Relaxed point defects in Hg2Ge2AsP3 (C2)

Each is one defect in a periodic cell, named by the atoms that it adds and removes. Nearby atoms may have rearranged, and its site needn't be the most stable one. Unless it was free, the lattice is the bulk crystal's, which may come from another functional.

One interstitial In atom (As6Ge12Hg12InP18, charge +3), loosely relaxed in r2SCAN:
49
Lattice="3.5441 -8.6583 5.1522 3.5441 8.6583 5.1522 -5.3326 0 10.3082" pbc="T T T"
P 1.23 4.295 3.674
P 1.178 -1.647 3.837
Hg -0.641 0.021 4.376
As 3.46 7.06 5.119
As 3.529 1.323 5.176
Hg 1.548 2.929 5.799
Hg 1.67 -2.97 5.938
P -0.322 1.418 6.536
P -0.31 -4.366 6.673
Ge 4.079 -5.786 7.131
Ge 4.117 0.01 7.113
Ge 4.153 5.759 7.083
P 2.205 4.573 7.6
P 2.279 -1.28 7.717
P 2.189 -7.001 7.758
Ge 0.385 -0.041 8.197
Ge 0.412 5.914 8.23
Ge 0.319 -5.81 8.413
P 4.722 1.513 8.84
P -1.339 -1.445 8.895
Hg -3.523 -0.201 9.24
Hg 2.944 3.204 9.546
Hg 2.903 -2.836 9.619
As 0.923 -4.431 10.321
As 0.998 1.205 10.258
As 0.923 7.109 10.309
In -0.046 3.678 10.615
Hg 5.116 0.226 10.953
Hg -1.48 1.272 10.971
Hg -1.04 -2.85 11.056
P 3.266 -1.355 11.672
P -3.593 0.883 11.956
Ge 1.474 -5.802 12.243
Ge 1.556 5.836 12.311
Ge 1.471 -0.05 12.376
P -0.445 -6.967 12.868
P -0.461 -1.264 12.929
P -0.346 4.575 12.93
Ge -2.337 -5.738 13.492
Ge -2.368 5.73 13.451
Ge -2.414 -0.178 13.704
P 2.153 -4.173 13.861
P 2.09 1.428 14.057
Hg 0.177 2.89 14.781
Hg 0.223 -2.76 14.871
As -1.685 -4.473 15.461
Hg 2.523 0.081 16.152
P 0.608 -1.389 16.941
P 0.575 4.32 16.863

One interstitial In atom (As6Ge12Hg12InP18, charge +1), relaxed in r2SCAN:
49
Lattice="3.5441 -8.6583 5.1522 3.5441 8.6583 5.1522 -5.3326 0 10.3082" pbc="T T T"
P 1.219 -1.52 3.715
Hg -0.724 -0.095 4.527
As 3.566 1.239 5.228
Hg 1.923 -2.873 5.742
Hg 1.575 2.835 5.894
P 0.044 -4.486 6.435
P -0.34 1.334 6.58
Ge 4.112 5.677 7.142
Ge 4.013 -5.903 7.22
Ge 4.121 -0.099 7.156
P 2.213 -7.257 7.731
P 2.213 -1.332 7.726
P 2.21 4.46 7.728
Ge 0.411 -5.901 8.235
Ge 0.299 -0.104 8.299
Ge 0.309 5.679 8.31
P -1.479 -1.57 8.764
P -1.46 4.226 8.781
P 4.757 1.34 8.878
P 4.384 -4.497 9.021
Hg 2.841 2.842 9.569
Hg 2.507 -2.868 9.709
Hg -3.176 0.304 10.044
As 0.85 1.238 10.226
As 0.659 -4.599 10.284
As 0.843 6.952 10.333
Hg 5.155 -0.086 10.93
Hg -1.24 -2.796 11.005
Hg -0.937 3.039 10.959
P 3.209 -1.517 11.738
P -2.852 1.606 12.068
Ge 1.416 -5.902 12.205
Ge 1.417 -0.08 12.169
Ge 1.722 5.409 12.151
P -0.458 -7.168 12.885
P -0.454 -1.298 12.88
P -0.457 4.581 12.875
In -0.454 7.339 12.868
Ge -2.33 -5.899 13.562
Ge -2.325 -0.079 13.59
Ge -2.635 5.412 13.602
P 1.939 1.622 13.675
Hg 0.337 -2.787 14.757
Hg 0.005 3.053 14.801
As -1.76 6.948 15.429
As -1.559 -4.6 15.481
Hg 2.23 0.36 15.73
P 0.574 -1.553 16.99
P 0.551 4.225 16.981

One interstitial In atom (As6Ge12Hg12InP18, charge -1), loosely relaxed in r2SCAN:
49
Lattice="3.5441 -8.6583 5.1522 3.5441 8.6583 5.1522 -5.3326 0 10.3082" pbc="T T T"
Ge 0.469 2.1 3.163
P 1.533 4.473 3.734
P 1.324 -1.643 3.762
Hg -0.69 -0.192 4.401
As 2.771 -5.598 5.771
Hg 1.839 -3.104 5.831
Hg 1.648 2.874 5.989
P -0.33 1.355 6.551
Ge 4.223 5.762 7.042
Ge 4.085 0 7.064
P 1.84 -7.263 7.492
P 2.218 -1.296 7.62
P 2.32 4.571 7.709
Ge 0.184 -5.887 8.298
Ge 0.329 -0.069 8.307
Ge 0.389 5.732 8.303
P 4.727 1.434 8.755
P -1.306 4.246 8.835
P -1.471 -1.452 8.852
Hg 3.005 -2.908 9.391
Hg -3.214 0.267 9.604
Hg 2.908 2.994 9.624
As 0.988 -4.52 10.169
As 0.913 1.284 10.275
As 0.785 7.106 10.279
Hg 4.811 -0.225 10.699
Hg -1.012 -2.959 10.876
Hg -1.112 2.76 11.054
P 3.038 -1.661 11.698
P 3.169 4.344 11.773
P -3.097 1.283 11.979
Ge 1.502 -5.768 12.208
Ge 1.416 -0.073 12.226
Ge 1.414 5.781 12.237
P -0.415 -1.391 12.829
P -0.525 4.66 12.774
P -0.417 -6.897 12.884
Ge -2.259 -0.188 13.542
Ge -2.34 -5.64 13.559
Ge -2.19 6.07 13.613
P 1.893 1.461 13.937
Hg -0.007 3.064 14.63
Hg 0.46 -2.685 14.749
As -1.767 1.261 15.405
As -1.646 7.329 15.567
Hg 2.472 0.341 16.087
In -0.289 -4.524 16.63
P 0.575 4.274 16.778
P 0.671 -1.249 16.944

One interstitial In atom (As6Ge12Hg12InP18, atomic moments summing to 0.6 μB), loosely relaxed in r2SCAN:
49
Lattice="3.5441 -8.6583 5.1522 3.5441 8.6583 5.1522 -5.3326 0 10.3082" pbc="T T T"
Ge 0.768 1.865 3.325
P 1.108 -1.285 3.555
P 1.344 4.364 3.704
Hg -1.366 0.031 4.365
As 2.686 -5.08 5.409
Hg 1.796 -2.652 5.519
Hg 1.68 2.782 6.079
P -0.264 -4.227 6.642
P -0.371 1.313 6.552
Ge 4.051 -0.085 7.116
Ge 4.181 5.769 7.075
P 2.114 -7.024 7.53
P 2.2 -1.366 7.665
P 2.311 4.529 7.745
Ge 0.295 -5.817 8.284
Ge 0.328 -0.102 8.297
Ge 0.375 5.693 8.292
P 4.696 1.407 8.758
P -1.385 4.256 8.801
P -1.495 -1.444 8.865
Hg 2.896 -2.902 9.562
Hg -3.298 0.177 9.665
Hg 2.929 3.027 9.726
As 1.006 1.22 10.244
As 0.938 -4.539 10.256
As 0.599 6.913 10.381
Hg 5.06 -0.047 10.825
Hg -1.017 -2.915 10.877
Hg -0.884 2.861 10.921
P 3.231 -1.538 11.717
P -2.89 1.408 11.841
Ge 1.463 -5.838 12.241
Ge 1.482 -0.083 12.238
Ge 1.437 5.704 12.321
P -0.37 -1.395 12.829
P -0.449 -6.989 12.914
P -0.454 4.504 12.854
Ge -2.397 -5.774 13.438
Ge -2.208 -0.135 13.466
Ge -2.234 5.827 13.569
P 2.025 1.454 13.931
Hg 0.402 -2.695 14.783
Hg 0.105 2.971 14.753
As -1.709 1.203 15.438
As -1.681 7.15 15.474
Hg 2.359 0.271 16.106
In -0.29 -4.717 16.591
P 0.586 4.312 16.839
P 0.601 -1.388 16.969

One interstitial In atom (As6Ge12Hg12InP18, charge +2, atomic moments summing to 0.6 μB), loosely relaxed in r2SCAN:
49
Lattice="3.5441 -8.6583 5.1522 3.5441 8.6583 5.1522 -5.3326 0 10.3082" pbc="T T T"
P 1.22 4.285 3.711
P 1.172 -1.638 3.816
Hg -0.682 -0.019 4.412
As 3.454 7.092 5.139
As 3.539 1.303 5.169
Hg 1.562 2.897 5.836
Hg 1.688 -2.93 5.929
P -0.326 1.387 6.557
P -0.276 -4.332 6.704
Ge 4.123 -0.012 7.108
Ge 4.144 5.761 7.068
Ge 4.077 -5.787 7.154
P 2.217 4.563 7.617
P 2.275 -1.278 7.729
P 2.194 -7.011 7.783
Ge 0.371 5.889 8.175
Ge 0.376 -0.052 8.258
Ge 0.312 -5.823 8.41
P 4.756 1.493 8.817
P -1.362 -1.441 8.93
Hg -3.509 -0.162 9.286
Hg 2.87 -2.862 9.617
Hg 3.078 3.246 9.583
As 0.889 -4.448 10.316
As 1.042 1.238 10.251
As 0.894 7.024 10.308
In 0.131 3.845 10.508
Hg 5.101 0.252 10.971
Hg -1.423 1.481 10.975
Hg -1.064 -2.848 11.075
P 3.258 -1.343 11.637
P -3.535 0.941 11.925
Ge 1.47 -5.814 12.227
Ge 1.439 -0.059 12.333
Ge 1.516 5.806 12.37
P -0.443 -6.987 12.844
P -0.471 -1.278 12.946
P -0.419 4.543 12.911
Ge -2.323 -5.757 13.47
Ge -2.371 5.729 13.499
Ge -2.421 -0.171 13.671
P 2.088 -4.181 13.818
P 2.084 1.398 14.042
Hg 0.175 2.89 14.732
Hg 0.198 -2.799 14.879
As -1.71 -4.498 15.465
Hg 2.515 0.031 16.138
P 0.558 4.303 16.849
P 0.593 -1.429 16.949
